Relaxed structures: Cu3Sn with Zn on 3 of 30 Cu sites

The cell and atoms relaxed within their starting symmetry. The learned potential PET-MAD chose the sites of any additives.

The crystal (Cu27Sn10Zn3), relaxed in r2SCAN:
{"group": "Pm", "cell": {"a": 5.539, "b": 4.268, "c": 24.401, "beta": 96.46}, "sites": [["Cu", "1a", 0.0679, 0, 0.6295], ["Cu", "1a", 0.1649, 0, 0.8269], ["Cu", "1a", 0.2603, 0, 0.0295], ["Cu", "1a", 0.357, 0, 0.2387], ["Cu", "1a", 0.4654, 0, 0.4333], ["Cu", "1a", 0.5605, 0, 0.6294], ["Cu", "1a", 0.6569, 0, 0.8253], ["Cu", "1a", 0.6722, 0, 0.3435], ["Cu", "1a", 0.7701, 0, 0.5401], ["Cu", "1a", 0.8683, 0, 0.7364], ["Cu", "1a", 0.8845, 0, 0.2381], ["Cu", "1a", 0.9684, 0, 0.4332], ["Cu", "1a", 0.9719, 0, 0.933], ["Cu", "1b", 0.0265, 0.5, 0.0637], ["Cu", "1b", 0.0311, 0.5, 0.5682], ["Cu", "1b", 0.1264, 0.5, 0.7637], ["Cu", "1b", 0.1321, 0.5, 0.2649], ["Cu", "1b", 0.2303, 0.5, 0.4609], ["Cu", "1b", 0.3284, 0.5, 0.6577], ["Cu", "1b", 0.3367, 0.5, 0.1743], ["Cu", "1b", 0.4259, 0.5, 0.8514], ["Cu", "1b", 0.4412, 0.5, 0.3716], ["Cu", "1b", 0.5367, 0.5, 0.5682], ["Cu", "1b", 0.6343, 0.5, 0.763], ["Cu", "1b", 0.7374, 0.5, 0.9652], ["Cu", "1b", 0.8398, 0.5, 0.1724], ["Cu", "1b", 0.9315, 0.5, 0.3714], ["Sn", "1a", 0.0728, 0, 0.1358], ["Sn", "1a", 0.1694, 0, 0.3371], ["Sn", "1a", 0.2657, 0, 0.5318], ["Sn", "1a", 0.3621, 0, 0.7282], ["Sn", "1a", 0.4636, 0, 0.9244], ["Sn", "1b", 0.534, 0.5, 0.0715], ["Sn", "1b", 0.6376, 0.5, 0.2721], ["Sn", "1b", 0.735, 0.5, 0.4694], ["Sn", "1b", 0.8321, 0.5, 0.6652], ["Sn", "1b", 0.9259, 0.5, 0.8606], ["Zn", "1a", 0.5791, 0, 0.1552], ["Zn", "1a", 0.7962, 0, 0.0246], ["Zn", "1b", 0.1998, 0.5, 0.9706]]}
